Relaxed structures: Ta3Bi on amorphous Al2O3

The learned potential PET-MAD made the oxide and the electrode by melting and quenching. DFT then relaxed the atoms toward forces of 0.1 eV/Å.

A periodic stack of oxide and electrode (Al58Bi14O87Ta40), relaxed in r2SCAN:
199
Lattice="10.5 0 0 0 10.5 0 0 0 27.8177" pbc="T T T"
O 7.419 8.374 0.017
Al 9.825 3.245 0.393
O 1.735 5.854 0.509
O 6.794 5.745 0.605
Al 0.101 6.268 0.683
O 4.183 1.541 1.148
O 8.985 1.8 1.148
O 1.105 3.119 1.058
O 3.923 4.401 1.174
O 6.405 3.146 1.252
O 9.722 4.836 1.322
O 6.553 0.11 1.425
O 2.333 9.462 1.379
Al 4.779 10.27 1.463
Al 9.823 0.254 1.571
Al 7.288 1.673 1.639
Al 7.148 8.918 1.72
Al 4.75 3.025 1.929
Al 2.672 5.438 1.891
O 0.115 7.612 1.903
O 5.354 8.511 1.868
O 0.728 0.937 2.303
Al 6.84 5.844 2.376
O 8.818 9.531 2.396
Al 1.669 8.237 2.452
O 7.642 7.396 2.645
O 2.942 7.062 2.654
Al 1.221 2.793 2.791
Al 2.288 0.253 2.865
Al 9.428 4.628 3.055
Al 4.591 7.545 3.14
O 4.06 10.432 3.14
O 7.698 4.524 3.202
Al 9.28 7.827 3.174
O 1.977 4.559 3.286
O 5.333 5.941 3.272
O 7.353 1.775 3.371
O 2.482 1.892 3.628
O 5.185 3.293 3.616
O 10.2 3.18 3.664
O 9.732 6.128 3.78
O 1.457 9.391 3.814
Al 6.964 3.303 4.299
O 4.717 8.447 4.643
Al 4.723 4.68 4.685
Al 7.8 0.871 4.822
Al 4.764 10.227 4.767
O 9.552 0.504 4.896
O 9.72 8.242 4.893
Al 2.203 5.092 5.067
Al 0.209 9.662 5.142
Al 9.958 2.258 5.212
O 3.686 6.089 5.224
O 6.358 0.106 5.266
Al 2.619 2.129 5.374
O 8.211 2.549 5.508
O 3.318 3.727 5.502
Al 9.925 6.52 5.5
O 6.249 4.419 5.564
O 3.488 0.594 5.835
O 0.996 2.311 5.95
O 0.947 5.855 5.891
Al 4.446 7.454 6.093
O 8.631 5.94 6.449
Al 6.984 5.643 6.571
O 0.993 9.811 6.647
O 5.869 6.877 6.829
Al 2.646 9.94 6.932
O 3.609 8.572 7.087
Bi 3.425 4.032 8.829
Bi 6.934 1.195 9.002
Bi 0.093 4.844 8.969
Bi 7.762 8.187 8.995
Bi 6.655 4.8 9.418
Bi 3.429 7.127 9.465
Bi 3.033 0.286 9.884
Bi 10.297 0.477 9.933
Ta 8.737 2.99 10.276
Ta 5.644 9.759 10.624
Ta 1.606 2.744 10.729
Ta 0.826 8.28 10.796
Ta 4.992 2.59 11.051
Ta 9.274 6.258 11.292
Ta 6.347 7.12 11.283
Ta 1.387 5.558 11.64
Ta 4.138 5.106 11.712
Ta 8.691 9.201 11.69
Ta 3.452 8.13 12.131
Ta 7.118 1.271 12.316
Ta 7.374 4.443 12.43
Ta 9.895 2.384 12.494
Ta 4.076 0.602 12.804
Ta 1.28 0.091 12.97
Ta 6.129 9.204 13.19
Ta 2.255 3.184 13.297
Ta 0.513 7.881 13.499
Ta 8.124 7.226 13.597
Ta 5.154 3.201 13.657
Ta 5.358 6.533 13.865
Ta 10.162 5.004 14.146
Ta 2.705 5.92 14.129
Ta 8.835 10.191 14.225
Ta 8.054 2.654 14.646
Ta 3.403 8.981 14.668
Ta 0.208 1.981 14.985
Ta 5.906 0.74 15.125
Ta 2.983 1.345 15.439
Ta 7.201 5.242 15.385
Ta 6.674 8.479 15.758
Ta 0.859 9.753 15.802
Ta 4.646 4.211 16.055
Ta 9.339 7.647 16.068
Ta 1.869 4.144 16.264
Ta 1.392 6.917 16.296
Ta 4.292 6.874 16.457
Ta 8.746 0.623 16.642
Ta 9.496 4.14 16.714
Bi 4.319 9.827 17.343
Bi 6.797 2.681 17.461
Bi 0.902 1.638 17.812
Bi 7.077 6.36 18.081
Bi 3.131 5.588 18.63
Bi 10.423 6.082 18.645
O 2.332 3.434 20.706
O 6.976 4.62 21.265
O 3.628 8.541 21.305
O 6.742 9.73 21.288
O 9.359 7.914 21.361
Al 8.541 3.965 21.497
Al 2.374 4.992 21.453
O 6.224 7.282 21.496
O 8.054 2.186 21.572
O 10.287 3.204 21.641
Al 1.449 2.384 21.694
Al 7.739 8.245 21.724
Al 5.235 8.792 21.748
O 1.487 6.586 21.762
Al 5.762 5.613 21.944
O 0.498 0.835 21.962
Al 7.008 0.833 22.077
O 3.989 5.357 22.096
Al 10.288 6.859 22.347
Al 9.513 1.657 22.504
O 9.425 5.295 22.466
Al 2.692 7.74 22.505
O 5.512 1.224 22.77
O 2.593 1.568 22.976
O 8.465 0.3 23.092
O 1.756 4.413 23.194
Al 1.485 0.219 23.283
O 1.696 8.983 23.289
Al 10.499 4.236 23.478
O 7.742 8.167 23.531
O 5.244 8.8 23.504
Al 4.197 1.821 23.686
O 6.018 5.684 23.773
Al 3.297 5.053 23.945
O 9.967 2.598 23.965
O 3.245 6.929 24.009
O 4.436 3.542 24.087
O 10.457 7.163 24.174
Al 6.356 7.359 24.352
Al 8.26 9.638 24.369
O 7.327 2.987 24.747
Al 5.991 4.141 24.717
O 0.696 0.03 24.856
Al 0.787 8.657 24.851
Al 5.158 9.711 25.006
O 9.744 4.78 25.069
O 4.228 0.735 25.159
O 6.823 10.256 25.194
Al 9.268 6.434 25.418
Al 9.138 3.101 25.504
O 9.409 8.953 25.509
Al 7.14 1.428 25.675
O 3.068 5.3 25.719
O 7.476 6.712 25.723
O 5.276 8.023 25.739
O 8.845 1.24 25.889
Al 3.487 7.085 25.856
O 2.154 8.416 26.176
Al 10.482 0.706 26.359
O 5.657 4.455 26.426
O 0.191 2.615 26.657
O 6.085 1.82 26.93
O 3.372 2.914 26.859
Al 4.409 1.405 27.017
O 1.717 0.702 27.145
O 8.453 3.692 27.124
Al 3.971 4.728 27.137
O 9.821 6.982 27.091
Al 6.231 7.042 27.186
Al 9.042 8.607 27.197
Al 1.808 2.444 27.42
O 4.429 6.547 27.371
Al 2.529 9.669 27.444
O 4.251 10.091 27.474
Al 6.854 4.109 27.665
O 9.972 10.022 27.76

A periodic stack of oxide and electrode (Al58Bi14O87Ta40), relaxed in r2SCAN:
199
Lattice="10.5 0 0 0 10.5 0 0 0 27.949" pbc="T T T"
O 6.32 3.636 0.13
O 2.876 8.176 0.223
Al 5.984 1.88 0.307
O 3.684 4.417 0.337
O 9.175 4.919 0.322
O 6.432 6.153 0.324
Al 0.535 0.839 0.364
O 4.229 1.454 0.393
Al 3.115 6.257 0.511
Al 3.709 10.071 0.539
Al 3.092 2.779 0.74
O 1.306 6.398 0.817
Al 7.454 4.833 0.907
O 1.867 10.259 0.926
Al 5.908 7.717 1.194
Al 1.413 8.375 1.215
O 10.118 8.68 1.338
Al 10.343 5.674 1.476
O 5.141 9.496 1.496
O 10.183 1.725 1.638
O 4.38 6.746 1.775
O 6.441 1.51 1.988
O 2.535 2.683 2.441
O 9.244 6.622 2.48
O 0.434 4.466 2.615
O 7.453 4.478 2.621
O 6.848 7.963 2.645
O 8.304 10.128 2.618
Al 6.471 10.156 2.561
Al 0.761 2.739 2.699
O 2.17 7.92 2.821
Al 9.061 8.461 2.972
Al 9.182 1.087 3.1
Al 6.658 2.923 3.137
Al 3.582 6.788 3.346
O 2.885 5.214 3.7
Al 8.235 5.855 3.809
O 0.128 1.675 3.962
O 8.005 2.139 3.951
O 5.124 3.186 3.98
Al 3.249 3.421 4.018
O 10.403 9.294 4.073
O 6.047 9.819 4.222
Al 0.957 5.172 4.309
Al 1.362 8.373 4.277
O 8.384 7.71 4.53
Al 6.365 7.903 4.454
O 9.601 5.159 4.742
O 6.645 6.038 4.736
O 4.47 7.546 4.708
O 1.571 3.567 4.883
O 1.187 6.809 5.091
O 2.431 9.313 5.252
O 3.497 1.905 5.352
Al 0.62 2.241 5.557
O 8.724 0.369 5.824
Al 8.104 2.06 5.785
Al 5.073 2.672 5.795
Al 10.199 9.995 5.795
Al 6.112 10.196 5.941
Al 2.887 0.384 6.101
O 7.573 3.803 6.139
Al 3.653 8.319 6.132
O 1.066 0.654 6.179
O 6.342 1.462 6.157
O 9.708 2.873 6.283
Al 6.441 5.14 6.272
Al 8.366 7.768 6.325
O 6.789 8.566 6.274
Al 9.221 4.613 6.402
O 4.971 4.238 6.519
O 4.428 9.899 6.502
O 10.051 8.375 6.653
Al 0.851 7.049 6.938
O 8.068 6.112 7.037
O 0.202 5.374 7.175
O 2.512 7.63 7.332
Bi 3.188 1.062 8.927
Bi 10.461 1.945 8.925
Bi 5.334 7.019 8.915
Ta 0.785 5.038 9.156
Ta 8.18 6.065 9.304
Ta 2.397 7.205 9.534
Bi 8.357 9.49 9.636
Ta 7.394 2.24 9.847
Ta 3.467 4.515 9.821
Ta 1.067 10.112 10.543
Ta 9.414 4.088 10.738
Ta 6.271 4.739 10.692
Ta 10.259 7.176 10.652
Ta 4.42 9.348 10.727
Ta 4.975 1.926 10.893
Ta 1.693 2.52 11.359
Ta 9.381 1.247 11.529
Ta 7.001 7.563 11.504
Ta 4.146 6.539 11.621
Ta 1.415 5.302 12.097
Ta 6.615 0.015 12.196
Ta 2.055 8.311 12.269
Ta 9.475 9.147 12.443
Ta 7.381 3.024 12.455
Ta 4.051 3.925 12.514
Ta 3.497 0.552 12.814
Ta 8.795 5.791 12.921
Ta 10.09 3.201 13.349
Ta 4.887 8.408 13.349
Ta 0.761 0.596 13.539
Ta 6.019 5.676 13.631
Ta 8.376 0.911 14.249
Ta 5.459 2.088 14.166
Ta 0.213 7.395 14.201
Ta 7.556 8.408 14.175
Ta 2.224 3.074 14.338
Ta 3.085 6.083 14.316
Bi 2.594 9.154 15.035
Ta 7.845 3.792 15.061
Ta 0.271 4.893 15.301
Ta 5.688 10.13 15.297
Ta 4.795 4.146 15.734
Ta 3.557 1.28 16.002
Ta 10.353 2.038 15.968
Bi 8.54 6.533 16.215
Bi 5.227 7.092 16.349
Ta 6.761 1.923 16.663
Bi 8.507 10.046 16.973
Bi 1.607 6.831 17.1
Bi 1.973 3.518 17.547
Bi 1.34 0.169 17.767
Bi 8.855 3.603 17.968
Bi 5.077 10.432 18.197
Bi 5.026 3.229 18.55
O 0.809 2.288 20.541
O 3.722 8.451 20.655
O 6.764 6.99 20.968
O 1.773 4.939 21.157
O 6.541 3.667 21.289
Al 0.154 0.957 21.377
Al 5.124 7.759 21.352
O 0.85 9.757 21.359
Al 6.296 5.317 21.559
O 4.615 5.85 21.611
Al 2.392 8.929 21.617
O 9.782 7.259 21.729
Al 0.688 6.169 21.831
O 9.18 0.21 21.957
Al 0.951 3.339 21.964
Al 3.287 4.716 22.094
Al 8.039 7.159 22.215
O 1.898 7.341 22.387
Al 9.9 9.131 22.419
O 5.607 8.927 22.607
O 6.931 0.996 22.71
Al 6.387 2.636 22.675
O 2.619 3.082 22.659
O 10.361 2.153 22.856
O 0.16 4.875 22.965
O 7.307 5.758 23.074
O 8.264 8.624 23.089
O 2.839 9.713 23.132
Al 8.718 1.539 23.271
O 4.949 3.303 23.475
Al 7.109 9.9 23.523
O 7.755 3.117 23.781
O 3.305 5.413 23.803
Al 4.553 9.525 23.936
Al 3.474 2.132 23.975
Al 2.602 6.99 23.962
O 0.249 9.306 24.015
O 4.387 0.73 24.296
Al 1.762 10.217 24.437
Al 7.473 4.696 24.499
Al 0.116 5.237 24.648
O 8.461 0.479 24.697
Al 4.436 4.438 24.724
O 3.837 7.976 24.707
O 1.805 1.421 24.832
O 1.059 6.722 24.876
O 6.198 9.423 24.961
O 8.957 5.167 25.352
O 3.39 3.272 25.516
Al 0.364 8.272 25.467
O 5.929 4.851 25.578
O 0.665 4.111 25.917
O 1.885 9.132 25.896
Al 1.782 2.74 25.993
Al 8.489 1.042 26.344
Al 3.446 8.189 26.446
O 9.691 7.905 26.608
O 8.957 2.608 26.72
Al 9.54 4.155 26.717
Al 6.218 9.707 26.661
O 4.016 6.421 26.878
O 4.492 9.553 26.939
O 6.822 0.851 27.073
Al 5.263 5.093 27.35
O 9.666 0.086 27.377
O 1.632 2.223 27.696
Al 9.053 8.907 27.833
O 7.232 8.779 27.851

A periodic stack of oxide and electrode (Al58Bi14O87Ta40), relaxed in r2SCAN:
199
Lattice="10.5 0 0 0 10.5 0 0 0 28.012" pbc="T T T"
O 4.674 2.484 0.039
O 3.982 5.426 0.1
O 6.798 4.254 0.31
O 10.182 7.456 0.266
O 5.899 10.363 0.252
Al 5.802 8.656 0.484
O 0.386 1.716 0.613
Al 5.12 4.163 0.596
Al 0.683 3.472 0.695
O 7.497 8.161 0.928
Al 5.717 1.347 1.04
Al 2.455 5.405 1.022
O 0.425 9.653 1.299
Al 7.951 3.608 1.39
O 4.398 8.329 1.44
O 9.703 4.033 1.502
O 7.404 1.877 1.619
O 2.266 3.696 1.571
O 1.571 6.578 2.022
Al 0.273 7.928 2
Al 0.745 0.707 2.066
O 4.873 4.154 2.406
O 4.734 1.51 2.506
O 2.3 1.137 2.692
Al 3.341 2.866 2.746
O 9.242 6.963 2.651
Al 7.65 7.816 2.768
Al 8.073 0.811 2.875
O 7.792 4.569 2.896
O 6.102 6.868 2.875
Al 9.498 5.2 2.96
O 9.839 0.992 3.092
Al 4.524 7.773 3.064
O 7.545 9.625 3.143
Al 6.133 5.127 3.272
Al 3.754 0.37 3.426
O 3.508 6.555 3.847
O 0.783 8.171 3.806
Al 1.662 6.493 3.871
O 0.457 5.017 3.964
O 4.323 9.305 4.01
O 2.709 3.592 4.265
O 7.791 1.395 4.508
Al 9.813 1.087 4.903
O 3.661 1.242 4.912
O 7.554 7.762 4.854
O 6.356 5.142 4.99
Al 7.544 9.502 4.984
O 0.929 0.201 5.311
Al 1.153 3.69 5.321
Al 0.202 9.039 5.309
O 10.083 2.754 5.397
O 9.163 9.977 5.382
Al 3.67 2.998 5.695
O 1.87 6.29 5.661
Al 3.68 6.306 5.711
O 9.044 5.578 5.84
Al 7.423 6.322 5.843
Al 6.714 1.618 5.877
Al 4.616 9.319 5.898
O 6.234 10.3 5.907
Al 2.405 0.75 6.092
O 4.781 7.598 6.072
O 5.298 2.57 6.196
O 4.17 4.699 6.286
O 2.135 2.483 6.459
Al 5.967 4.219 6.499
Al 0.203 6.281 6.479
O 7.573 3.068 6.58
Al 9.164 3.873 6.572
O 10.486 7.96 6.596
O 3.302 9.973 6.814
O 0.51 4.521 6.885
O 6.835 5.548 7.401
Bi 2.518 7.268 8.822
Ta 0.133 4.498 8.967
Ta 7.927 5.182 9.09
Bi 7.543 8.372 9.204
Bi 3.156 3.743 9.433
Bi 8.931 2.156 9.762
Ta 10.062 7.058 10.044
Ta 4.771 8.8 10.17
Bi 2.474 0.505 10.564
Ta 4.541 6.16 10.897
Ta 1.583 5.561 11.226
Ta 6.644 3.766 11.331
Bi 5.909 0.625 11.542
Ta 9.476 4.55 11.483
Ta 2.307 8.314 11.546
Ta 7.498 6.536 11.615
Ta 0.909 2.683 11.735
Ta 8.321 9.24 12.15
Ta 3.581 3.92 12.316
Ta 5.385 8.208 12.668
Ta 8.478 1.461 12.787
Ta 10.127 7.149 12.847
Ta 0.615 10.387 12.814
Ta 5.703 5.454 13.426
Ta 3.073 6.535 13.49
Ta 5.716 2.563 13.766
Ta 3.613 10.005 13.755
Ta 2.513 2.102 13.93
Ta 8.313 4.4 13.853
Ta 1.046 4.632 14.022
Ta 6.452 10.148 14.416
Ta 7.606 7.403 14.507
Ta 10.276 2.164 14.632
Ta 1.446 8.391 14.707
Ta 9.267 9.811 14.93
Ta 3.829 4.399 15.204
Ta 5.006 7.408 15.44
Ta 7.614 1.799 15.672
Ta 9.875 6.616 15.673
Ta 1.523 0.399 15.802
Ta 4.405 1.594 15.996
Ta 6.494 4.481 15.971
Ta 1.951 6.125 16.351
Ta 1.662 3.219 16.53
Ta 9.173 4.081 16.467
Ta 3.43 9.235 16.545
Bi 6.337 9.774 17.349
Bi 9.869 1.402 17.702
Bi 7.633 6.644 17.74
Bi 0.578 8.585 17.695
Bi 4.415 5.855 17.969
Bi 6.3 2.59 18.241
Bi 2.947 1.204 18.458
Bi 0.323 5.268 18.579
O 3.334 7.669 20.917
O 8.977 2.981 21.14
O 5.183 10.236 21.088
O 1.844 4.953 21.165
Al 2.103 6.608 21.427
O 0.437 7.468 21.537
Al 4.019 9.086 21.638
Al 7.622 3.726 21.745
O 7.737 5.593 21.748
O 0.933 2.153 21.781
O 6.044 2.764 21.752
O 2.429 10.026 21.791
Al 6.112 0.888 21.947
O 10.145 10.412 21.944
Al 9.13 6.822 21.987
Al 0.876 9.171 22.011
Al 9.698 1.736 22.088
O 3.303 2.615 22.215
Al 1.766 3.637 22.191
O 7.833 0.784 22.287
O 8.248 8.249 22.254
Al 2.255 1.151 22.402
Al 4.73 3.509 22.662
O 4.895 5.299 22.725
Al 8.645 9.817 22.745
Al 6.624 5.604 23.167
O 2.388 6.604 23.26
O 4.444 8.524 23.355
O 5.388 0.657 23.585
O 7.345 3.996 23.594
O 9.724 6.287 23.593
O 9.792 2.418 23.848
Al 4.141 6.738 23.767
O 0.827 8.799 23.762
O 1.744 3.803 24.022
Al 0.85 7.061 23.975
O 1.65 0.88 24.066
O 6.139 6.715 24.392
O 4.68 3.272 24.482
O 9.118 10.071 24.461
Al 8.422 3.109 24.736
Al 4.836 9.736 24.742
Al 0.413 10.197 24.841
Al 5.589 1.799 24.907
Al 0.918 2.342 24.871
Al 3.158 4.061 25.132
Al 9.323 5.97 25.329
O 7.34 1.749 25.406
O 3.718 5.777 25.374
O 6.588 9.412 25.383
O 0.493 6.53 25.633
Al 7.989 0.039 25.736
Al 6.697 7.671 25.716
O 4.519 0.787 25.846
O 9.017 4.354 25.773
O 3.808 8.664 25.84
O 0.104 1.221 26.008
O 2.463 2.827 26.217
O 8.353 7.275 26.192
O 0.859 9.344 26.37
Al 4.002 6.812 26.844
Al 2.523 9.156 26.928
Al 3.458 1.564 27.016
O 5.656 7.438 27.123
O 8.9 10.003 27.211
Al 0.867 6.66 27.298
Al 0.267 0.214 27.497
O 2.435 7.428 27.521
O 2.497 0.256 27.657
Al 8.755 8.278 27.701
O 1.145 5.005 27.84

A periodic stack of oxide and electrode (Al58Bi14O87Ta40), relaxed in r2SCAN:
199
Lattice="10.5 0 0 0 10.5 0 0 0 28.2594" pbc="T T T"
O 7.784 9.729 0.008
Al 3.589 1.37 0.13
O 4.422 2.953 0.067
Al 9.25 5.418 0.34
O 5.543 7.643 0.349
O 4.834 10.479 0.44
O 8.707 3.677 0.579
O 1.075 9.741 0.616
Al 9.682 9.703 0.589
Al 6.02 3.339 0.684
Al 2.15 5.783 0.662
Al 4.065 8.743 0.707
Al 6.538 0.109 0.886
O 6.938 1.848 0.937
O 0.417 5.35 0.944
O 8.074 6.477 0.908
O 9.681 0.924 0.965
O 2.748 7.32 1.302
Al 1.087 0.995 1.356
Al 6.497 6.561 1.508
O 5.644 4.919 1.595
Al 8.713 2.229 1.687
O 2.945 1.444 1.917
O 2.527 4.724 2.112
O 9.491 8.743 2.051
O 0.335 2.59 2.363
Al 0.77 4.322 2.448
O 3.98 9.129 2.475
O 6.747 9.848 2.523
Al 4.19 4.955 2.691
Al 3.073 7.721 3.032
Al 8.007 8.663 3.038
O 0.808 0.189 3.093
O 6.884 7.258 3.141
O 8.018 2.27 3.278
Al 3.608 2.053 3.427
Al 0.196 9.072 3.356
O 4.299 6.506 3.48
Al 5.227 9.812 3.571
O 4.507 3.607 3.747
O 5.069 1.076 3.824
O 10.381 4.76 3.818
Al 0.632 1.711 3.946
O 1.551 8.027 3.944
Al 6.779 1.674 4.344
O 2.153 2.534 4.413
O 9.21 8.874 4.398
Al 5.81 7.125 4.637
O 5.098 8.676 4.833
O 7.372 0.271 5.148
O 10.362 1.177 5.425
O 1.981 5.67 5.398
Al 5.05 3.951 5.481
Al 10.111 5.044 5.487
O 5.755 5.568 5.548
O 6.432 2.863 5.67
Al 2.205 3.961 5.686
Al 1.392 7.29 5.68
O 10.17 6.796 5.87
O 7.388 7.379 5.927
Al 8.803 0.439 6.019
Al 8.973 8.085 5.974
O 8.484 4.719 6.137
O 3.691 3.613 6.425
O 0.557 3.666 6.378
Al 7.125 5.83 6.711
O 1.461 8.592 6.827
Al 7.638 3.34 6.896
Al 0.026 2.107 6.98
O 9.364 9.532 6.972
O 8.729 1.97 7.055
Al 0.484 9.544 7.898
O 6.833 4.563 7.976
O 0.661 0.893 8.109
Bi 1.932 5.436 8.782
Bi 5.334 7.8 8.908
Bi 3.95 1.421 9.238
Bi 9.146 7.047 9.235
Bi 8.188 2.325 9.982
Ta 6.807 5.248 10.085
Ta 1.156 0.828 10.166
Ta 10.034 4.396 10.349
Ta 2.9 8.879 10.607
Ta 4.031 6.091 10.812
Ta 2.206 3.504 10.858
Ta 10.075 9.181 11.004
Ta 5.081 3.397 11.193
Ta 1.247 6.787 11.278
Ta 6.212 8.333 11.713
Ta 4.132 0.356 11.965
Ta 7.04 0.765 11.971
Ta 8.632 6.564 12.073
Ta 9.956 1.595 12.451
Ta 7.937 3.725 12.66
Ta 0.28 4.649 12.853
Ta 5.851 5.591 12.902
Ta 1.487 9.887 12.851
Ta 2.056 2.271 13.338
Ta 3.182 4.955 13.28
Ta 3.824 7.978 13.365
Ta 8.717 9.458 13.452
Ta 5.209 2.429 13.73
Ta 0.306 7.508 13.765
Ta 5.883 10.051 14.088
Ta 6.714 7.563 14.529
Ta 7.915 1.529 14.58
Ta 8.713 5.739 14.7
Ta 3.373 0.29 14.787
Ta 9.929 3.196 15.053
Ta 0.373 0.563 15.21
Ta 1.197 5.363 15.406
Ta 6.691 4.048 15.46
Ta 3.165 3.177 15.748
Ta 4.146 6.062 15.685
Ta 2.082 8.478 15.769
Ta 9.872 7.663 16.294
Ta 5.515 1.407 16.416
Ta 4.799 8.709 16.361
Bi 7.816 9.738 16.392
Bi 6.702 6.561 17.4
Ta 9.33 5.29 17.474
Bi 8.131 2.491 17.591
Bi 1 3.233 17.703
Bi 3.05 0.29 17.781
Bi 4.812 3.917 18.009
Bi 1.872 6.586 18.022
Bi 0.218 9.819 18.106
Bi 5.823 10.154 18.891
O 9.231 5.693 19.648
Al 9.877 4.385 20.71
Al 9.767 6.997 20.81
O 0.305 8.346 20.917
O 0.289 2.891 21.026
O 3.379 3.92 21.073
O 8.942 0.511 21.289
O 0.318 5.644 21.526
O 2.312 1.121 21.642
Al 2.084 2.827 21.587
O 6.212 5.673 21.626
O 8.471 3.672 21.684
O 8.348 7.824 21.772
Al 9.422 2.035 21.859
Al 4.596 4.827 21.902
Al 8.816 9.598 22.26
Al 1.094 8.604 22.418
O 3.557 6.184 22.517
Al 6.929 7.043 22.547
O 2.775 9.124 22.543
Al 7.177 4.47 22.6
Al 1.792 5.593 22.598
Al 3.22 0.418 22.912
O 5.635 3.695 23.033
O 1.725 3.864 23.053
O 5.647 8.061 23.197
Al 3.809 7.829 23.309
O 10.348 9.535 23.299
O 1.281 7.102 23.408
O 7.571 10.036 23.475
O 3.49 2.032 23.744
O 9.399 2.017 23.652
O 7.637 5.822 23.756
O 4.384 10.197 24.083
Al 6.033 9.598 24.19
Al 5.093 2.519 24.337
Al 2.582 3.517 24.615
Al 8.144 1.136 24.732
O 6.437 1.506 24.738
O 10.084 4.969 24.706
Al 10.116 3.189 24.861
O 2.29 5.32 25.002
Al 0.761 6.367 25.025
O 9.82 7.519 25.04
O 3.452 7.936 25.027
Al 10.216 9.281 25.045
Al 8.638 6.187 25.304
O 1.219 2.538 25.39
O 4.2 3.548 25.497
O 8.797 10.199 25.643
O 8.77 2.569 25.923
Al 3.907 9.576 25.874
O 1.145 9.984 25.898
O 5.693 9.108 25.958
Al 3.13 6.492 26.147
O 7.545 7.413 26.233
O 4.938 6.11 26.288
Al 1.753 1.138 26.386
O 3.474 0.736 26.493
O 1.43 7.084 26.61
O 8.877 5.228 26.849
Al 5.874 7.483 26.79
Al 8.282 8.925 26.805
Al 4.607 4.372 27
Al 8.121 3.65 27.119
O 6.418 3.991 27.325
O 9.927 8.66 27.403
Al 1.325 8.753 27.376
O 3.217 8.757 27.395
O 3.114 5.259 27.59
O 1.75 1.656 28.051
